Relaxed point defects in Ba4Ti3O10 (Fmm2)

Each is one defect in a periodic cell, named by the atoms that it adds and removes. Nearby atoms may have rearranged, and its site needn't be the most stable one. Unless it was free, the lattice is the bulk crystal's, which may come from another functional.

N in place of one O atom (Ba20NO49Ti15, charge +1, atomic moments summing to 1.4 μB), relaxed in r2SCAN:
85
Lattice="8.5529 0 2.8616 -2.851 0 8.5847 -2.851 -14.5815 0" pbc="T T T"
O 1.463 -14.578 1.536
O -1.461 -10.577 1.547
O 1.462 -10.586 1.526
O 1.406 -4.007 1.524
O -1.462 -14.569 1.559
Ba 5.702 -12.605 2.84
Ti 2.858 -10.576 2.803
Ti -2.855 -10.418 2.822
Ba 5.706 -8.678 2.846
Ti 0.001 -4.054 2.803
Ti 5.705 -4.013 2.801
Ti -0.004 -0.151 2.811
Ti 5.707 -0.01 2.786
Ba 0.049 -12.605 2.869
Ba 0.032 -8.682 2.878
O 0.005 -5.96 2.943
Ba 2.865 -5.888 2.881
O 5.705 -5.933 2.929
Ba 2.871 -1.994 2.871
N -2.851 -12.587 2.954
O 2.857 -12.59 2.952
O 2.866 -8.646 2.951
O -0.001 -2.03 2.955
O 5.715 -1.968 2.954
O -4.284 -14.567 4.379
O -1.421 -14.566 4.38
O 1.389 -14.577 4.394
O 4.32 -14.566 4.413
O -1.425 -10.582 4.367
O 1.394 -10.587 4.385
O 4.318 -10.581 4.403
O -1.449 -4.003 4.385
O 1.448 -4.001 4.382
O 4.248 -3.987 4.382
O 7.161 -4.001 4.38
Ti 2.838 -0.01 5.649
Ba 2.799 -12.606 5.733
Ti -0.014 -10.576 5.662
Ba 2.816 -8.677 5.743
Ba -0.006 -5.888 5.747
Ba 5.69 -5.866 5.736
Ti 2.837 -4.016 5.665
Ba 5.679 -1.989 5.73
Ba -2.855 -12.605 5.798
O -0.01 -12.59 5.801
Ba -2.856 -8.679 5.773
O -0.016 -8.646 5.796
O 5.698 -8.545 5.808
O -2.857 -5.934 5.806
O 2.843 -5.935 5.802
Ba -0.005 -1.991 5.752
O 2.835 -1.969 5.798
O 1.456 -14.576 7.247
O -4.248 -10.586 7.248
O 1.452 -10.588 7.237
O 4.274 -10.582 7.228
O -1.397 -3.99 7.246
O 1.402 -3.987 7.248
O 4.3 -3.985 7.244
O -4.245 -14.577 7.26
O -1.457 -14.576 7.262
O -1.453 -10.587 7.251
Ti -2.853 -10.576 8.537
Ti 2.847 -10.577 8.521
Ti -0.003 -4.02 8.531
Ti 5.698 -4.016 8.523
Ti -0.002 -0.014 8.522
Ti 5.695 -0.008 8.511
Ba 0 -12.605 8.592
Ba -0.001 -8.696 8.599
Ba -2.851 -5.891 8.596
Ba 2.851 -5.883 8.595
Ba -2.849 -1.991 8.571
Ba 2.85 -1.978 8.589
O -2.857 -12.588 8.677
O 2.859 -12.589 8.662
O -2.857 -8.643 8.678
O 2.857 -8.645 8.652
O 0.005 -5.94 8.663
O -0.009 -1.971 8.68
O 5.711 -1.967 8.656
O 1.41 -14.576 10.111
O 1.412 -10.586 10.101
O 1.457 -3.986 10.105
O 4.257 -3.985 10.104

N in place of one O atom (Ba20NO49Ti15, charge +3), loosely relaxed in r2SCAN:
85
Lattice="8.5529 0 2.8616 -2.851 0 8.5847 -2.851 -14.5815 0" pbc="T T T"
O 1.424 -14.558 1.454
O -1.393 -10.54 1.53
O 1.557 -10.535 1.495
O 1.368 -4.024 1.511
Ti 2.953 -10.545 2.797
Ti -2.773 -10.36 2.837
Ba 5.747 -8.666 2.833
Ti -0.045 -4.104 2.793
Ti 5.668 -4.045 2.785
Ti 5.641 -0.027 2.797
N -1.536 -14.21 2.908
O -2.454 -13.044 2.858
O 2.914 -12.586 2.926
Ba 5.721 -12.566 2.894
Ba 0.231 -12.385 2.872
Ba 0.103 -8.659 2.87
O -0.038 -5.982 2.927
Ba 2.84 -5.904 2.88
O 5.658 -5.938 2.898
O -0.088 -2.073 2.896
Ba 2.831 -2.019 2.872
O 5.659 -1.96 2.901
Ti -0.488 -0.278 2.935
O 2.951 -8.642 2.961
O 1.402 -14.569 4.317
O -1.391 -10.556 4.338
O 1.35 -0.007 4.283
O 7.094 -0.046 4.281
O 4.399 -10.631 4.417
O 1.457 -10.536 4.409
O -1.488 -4.016 4.373
O 1.394 -4.007 4.366
O 4.198 -4.001 4.356
O 7.104 -4.033 4.36
Ba -2.832 -12.569 5.724
Ba 2.835 -12.542 5.739
Ti 0.022 -10.546 5.674
Ba 2.855 -8.677 5.744
Ba -0.037 -5.906 5.739
Ba 5.651 -5.878 5.723
Ti 2.776 -4.033 5.653
Ba 5.558 -2.101 5.734
Ti 0.174 -14.566 5.753
O 0.014 -12.587 5.752
Ba -2.826 -8.674 5.765
O 0.002 -8.642 5.808
O 5.737 -8.554 5.765
O -2.886 -5.94 5.8
O 2.797 -5.929 5.793
Ba -0.032 -2.047 5.768
O 2.806 -1.954 5.752
O -1.452 -14.57 7.127
O 1.376 -14.574 7.162
O -4.205 -10.597 7.23
O -1.422 -10.611 7.235
O 1.489 -10.585 7.231
O 4.347 -10.631 7.188
O -1.427 -3.991 7.243
O 1.358 -3.966 7.242
O 4.267 -3.999 7.239
O -4.322 -14.571 7.269
O 6.99 -0.01 7.269
Ti -2.678 -14.564 8.434
Ti 2.892 -10.583 8.519
Ti -2.831 -10.537 8.518
Ti 5.671 -4.046 8.523
Ba 0.051 -12.555 8.595
Ba 0.046 -8.691 8.589
O 2.92 -8.664 8.623
O -2.814 -8.643 8.632
Ba -2.883 -5.905 8.583
O -0.025 -5.94 8.643
Ba 2.831 -5.897 8.576
Ti -0.036 -4.066 8.552
Ba -2.893 -2.062 8.579
Ba 2.844 -2.023 8.588
O -2.889 -12.655 8.696
O 2.859 -12.593 8.651
O 5.668 -1.956 8.662
O -0.094 -1.86 8.712
Ti 5.687 -0.023 8.747
O 1.493 -10.577 10.1
O 1.405 -3.988 10.078
O 4.224 -3.992 10.096
O 4.245 0.001 10.052

N in place of one O atom (Ba20NO49Ti15, atomic moments summing to 0.7 μB), loosely relaxed in r2SCAN:
85
Lattice="8.5529 0 2.8616 -2.851 0 8.5847 -2.851 -14.5815 0" pbc="T T T"
O -1.442 -10.585 1.525
O 1.45 -10.587 1.525
O 1.41 -3.996 1.524
N 1.432 0 1.502
O 4.344 0 1.534
Ti -2.848 -10.562 2.804
Ti 2.848 -10.575 2.805
Ti 0.005 -4.015 2.804
Ti 5.699 -4.006 2.804
Ti -0.048 0.001 2.825
Ti 5.702 0 2.81
O -2.814 -12.624 2.908
Ba 0.027 -12.605 2.901
O 2.855 -12.579 2.947
Ba 5.678 -12.597 2.853
Ba 0.004 -8.693 2.885
Ba 5.699 -8.69 2.873
O 2.851 -8.634 2.946
O 0.003 -5.937 2.94
Ba 2.86 -5.885 2.888
O 5.707 -5.947 2.943
O 0.036 -1.955 2.909
Ba 2.879 -1.976 2.901
O 5.707 -2.001 2.947
O -1.399 -10.589 4.382
O 1.405 -10.581 4.389
O 4.312 -10.588 4.385
O -1.438 -3.979 4.375
O 1.453 -3.99 4.383
O 4.258 -3.998 4.389
O 7.163 -3.993 4.387
O 1.448 0.001 4.423
O 4.249 0.001 4.395
O 7.114 0.001 4.398
Ba -2.852 -12.611 5.737
Ba 2.845 -12.613 5.737
Ti -0.004 -10.579 5.669
Ba -2.852 -8.697 5.741
Ba 2.85 -8.693 5.746
Ba 0.001 -5.88 5.746
Ba 5.696 -5.887 5.739
Ti 2.849 -4.002 5.67
Ba 0 -1.97 5.737
Ba 5.695 -1.967 5.736
Ti 2.822 0.001 5.682
O 0.009 -12.578 5.807
O -0.007 -8.637 5.808
O 5.705 -8.642 5.801
O -2.838 -5.94 5.793
O 2.844 -5.944 5.808
O 2.861 -2.001 5.807
O 1.454 -10.584 7.244
O 4.266 -10.602 7.238
O -1.396 -3.991 7.247
O 4.306 -3.996 7.243
O -1.384 0 7.212
O 1.451 0 7.229
O -4.248 -10.59 7.25
O -1.454 -10.596 7.257
O 1.401 -3.984 7.256
O 4.31 0.001 7.265
O 7.088 0.001 7.267
Ti -2.862 -10.569 8.54
Ti 2.848 -10.581 8.522
Ti -0.009 -4.011 8.535
Ti 5.7 -4 8.521
Ti -0.025 0.001 8.517
Ti 5.695 0.001 8.529
Ba -0.01 -12.617 8.599
Ba 0.003 -8.697 8.603
Ba -2.853 -5.887 8.594
Ba 2.856 -5.886 8.601
Ba -2.874 -1.986 8.575
Ba 2.842 -1.963 8.598
O -2.872 -12.614 8.685
O 2.846 -12.585 8.668
O -2.852 -8.642 8.664
O 2.862 -8.641 8.659
O 0.001 -5.939 8.665
O -0.021 -1.969 8.684
O 5.696 -1.995 8.666
O 1.403 -10.58 10.104
O 1.453 -3.993 10.108
O 4.254 -4 10.103
O 4.269 0.001 10.132

N in place of one O atom (Ba20NO49Ti15, charge +2, atomic moments summing to 0.7 μB), loosely relaxed in r2SCAN:
85
Lattice="8.5529 0 2.8616 -2.851 0 8.5847 -2.851 -14.5815 0" pbc="T T T"
O 1.406 -14.579 1.532
O -1.415 -10.588 1.504
O 1.503 -10.58 1.513
O 1.4 -4.033 1.53
O -1.981 -13.511 2.068
Ba 5.666 -12.557 2.727
Ti -2.808 -10.468 2.778
Ti 2.907 -10.547 2.796
Ba 5.743 -8.677 2.824
Ti -0.012 -4.092 2.812
Ti 5.696 -4.04 2.805
Ti 5.672 -0.033 2.815
N -2.748 -12.728 2.872
O 2.903 -12.618 2.936
Ba 0.187 -12.527 2.916
Ba 0.053 -8.686 2.864
O 2.902 -8.644 2.932
O -0.007 -5.975 2.941
Ba 2.863 -5.911 2.896
O 5.699 -5.948 2.937
O 0.061 -2.021 2.91
Ba 2.854 -2.013 2.892
O 5.691 -1.985 2.926
Ti -0.278 -0.204 3.017
O -1.383 -10.591 4.354
O 1.437 -10.578 4.386
O 4.352 -10.596 4.364
O -1.449 -3.995 4.381
O 1.429 -4.018 4.389
O 4.23 -4.005 4.377
O 7.147 -4.01 4.39
O -1.472 -0.074 4.439
O 1.424 -0.059 4.394
O 7.108 -0.088 4.431
O 4.258 -0.021 4.359
Ti 2.827 -0.019 5.599
Ba -2.849 -12.608 5.744
Ba 2.816 -12.614 5.73
Ti 0.001 -10.562 5.66
Ba -2.829 -8.694 5.741
Ba 2.858 -8.691 5.718
Ba 5.684 -5.894 5.74
Ti 2.815 -4.033 5.674
Ba 5.612 -2.049 5.739
O 0.012 -12.623 5.779
O 0.009 -8.653 5.792
O 5.742 -8.603 5.768
O -2.847 -5.946 5.809
Ba -0.015 -5.906 5.753
O 2.829 -5.946 5.817
Ba -0.022 -2.043 5.795
O 2.848 -2.002 5.799
O -4.213 -10.606 7.213
O -1.421 -10.611 7.228
O 1.48 -10.597 7.215
O 4.311 -10.64 7.184
O 1.446 -0.021 7.196
O -1.403 -3.999 7.268
O 1.383 -3.984 7.267
O 4.295 -4.012 7.255
O 4.307 -0.026 7.265
O -4.251 -14.576 7.35
Ti -2.712 -14.571 8.427
Ti -2.834 -10.579 8.519
Ti 2.88 -10.579 8.479
Ti 5.692 -4.036 8.532
Ba 0.024 -12.583 8.577
O 2.867 -12.612 8.622
O -2.823 -8.661 8.642
Ba 0.02 -8.704 8.581
O 2.905 -8.664 8.604
Ba -2.863 -5.911 8.593
Ba 2.854 -5.896 8.602
Ti -0.021 -4.055 8.568
Ba -2.869 -2.011 8.596
Ba 2.84 -2.026 8.602
Ti 5.585 -0.043 8.589
O -2.814 -12.629 8.67
O -0.002 -5.95 8.666
O 5.689 -1.997 8.691
O -0.052 -1.912 8.748
O 1.435 -10.569 10.069
O 1.441 -4.006 10.111
O 4.255 -3.999 10.116
O 4.249 -0.02 10.089

N in place of one O atom (Ba20NO49Ti15, charge -1), loosely relaxed in r2SCAN:
85
Lattice="8.5529 0 2.8616 -2.851 0 8.5847 -2.851 -14.5815 0" pbc="T T T"
O -1.444 -10.579 1.52
O 1.452 -10.576 1.524
O 1.407 -4 1.52
N 1.436 0 1.488
O 4.331 0.001 1.533
Ti 0.084 0 2.742
Ti -2.85 -10.593 2.806
Ti 2.848 -10.57 2.808
Ti 0.001 -3.989 2.807
Ti 5.7 -4.009 2.809
Ti 5.711 0.001 2.822
O -2.853 -12.562 2.948
Ba 0.019 -12.609 2.886
O 2.852 -12.575 2.946
Ba 5.688 -12.603 2.868
Ba -0.003 -8.695 2.881
Ba 5.705 -8.697 2.882
O 2.849 -8.624 2.946
O 0.002 -5.953 2.942
O 5.702 -5.955 2.947
Ba 2.845 -5.878 2.877
O -0.003 -2.018 2.949
Ba 2.87 -1.975 2.884
O 5.704 -2.002 2.947
O -1.395 -10.579 4.383
O 1.411 -10.573 4.388
O 4.305 -10.579 4.381
O -1.45 -3.998 4.387
O 1.457 -4 4.386
O 4.263 -4.008 4.389
O 7.155 -4 4.383
O 1.443 0 4.386
O 4.248 0.001 4.402
O 7.133 -0.001 4.38
Ba -2.856 -12.627 5.739
Ba 2.857 -12.632 5.734
Ti -0.002 -10.577 5.668
Ba -2.854 -8.697 5.737
Ba 2.862 -8.701 5.744
Ba -0.002 -5.877 5.732
Ba 5.712 -5.882 5.747
Ti 2.85 -4.005 5.671
Ba -0.004 -1.956 5.741
Ba 5.706 -1.949 5.736
Ti 2.803 0 5.703
O 0.004 -12.574 5.799
O 0.005 -8.627 5.804
O 5.706 -8.629 5.803
O -2.851 -5.951 5.803
O 2.857 -5.954 5.803
O 2.856 -2.005 5.799
O -4.247 -10.579 7.245
O -1.443 -10.571 7.242
O 1.451 -10.582 7.245
O -1.394 -4.002 7.241
O 1.413 -4.011 7.243
O 4.301 -3.999 7.244
O -1.394 0 7.235
O 1.453 0.001 7.205
O 4.253 -10.582 7.251
O 4.3 0.001 7.262
O 7.068 0 7.292
Ti -2.852 -10.58 8.529
Ti 2.845 -10.581 8.527
Ti -0.001 -3.997 8.525
Ti 5.697 -4.003 8.524
Ti 5.701 -0.001 8.525
Ti -2.948 -14.578 8.61
O -2.829 -12.567 8.644
Ba -0.015 -12.624 8.599
Ba -0.001 -8.697 8.607
Ba -2.846 -5.878 8.607
Ba 2.855 -5.886 8.61
Ba -2.862 -1.98 8.588
O 0.024 -2.015 8.643
Ba 2.836 -1.956 8.598
O 2.84 -12.577 8.678
O -2.85 -8.626 8.664
O 2.848 -8.63 8.664
O 0.005 -5.954 8.66
O 5.689 -2.004 8.675
O 1.401 -10.57 10.109
O 1.456 -4.004 10.108
O 4.252 -4.009 10.108
O 4.253 0 10.133
